Relaxed crystal structures

TaPd9Ga2 (P4/mmm), relaxed in r2SCAN:
{"group": "P4/mmm", "cell": {"a": 3.908, "c": 11.68}, "sites": [["Ta", "1a", 0, 0, 0], ["Pd", "1c", 0.5, 0.5, 0], ["Pd", "2e", 0, 0.5, 0.5], ["Pd", "2h", 0.5, 0.5, 0.3324], ["Pd", "4i", 0, 0.5, 0.1644], ["Ga", "2g", 0, 0, 0.3419]]}

Pd2Al5 (C2/c), relaxed in r2SCAN:
{"group": "C2/c", "cell": {"a": 14.249, "b": 4.552, "c": 7.069, "beta": 104.3}, "sites": [["Pd", "8f", 0.1203, 0.1862, 0.0981], ["Al", "4e", 0, 0.8402, 0.25], ["Al", "8f", 0.0744, 0.3254, 0.4281], ["Al", "8f", 0.1979, 0.2813, 0.7972]]}

Pd2Al5 (P63/mmc), relaxed in r2SCAN:
{"group": "P6_3/mmc", "cell": {"a": 8.145, "c": 7.748}, "sites": [["Pd", "2d", "1/3", "2/3", 0.75], ["Pd", "6h", 0.133, 0.266, 0.25], ["Al", "2a", 0, 0, 0], ["Al", "6h", 0.4781, 0.9562, 0.25], ["Al", "12k", 0.1916, 0.3832, 0.9415]]}
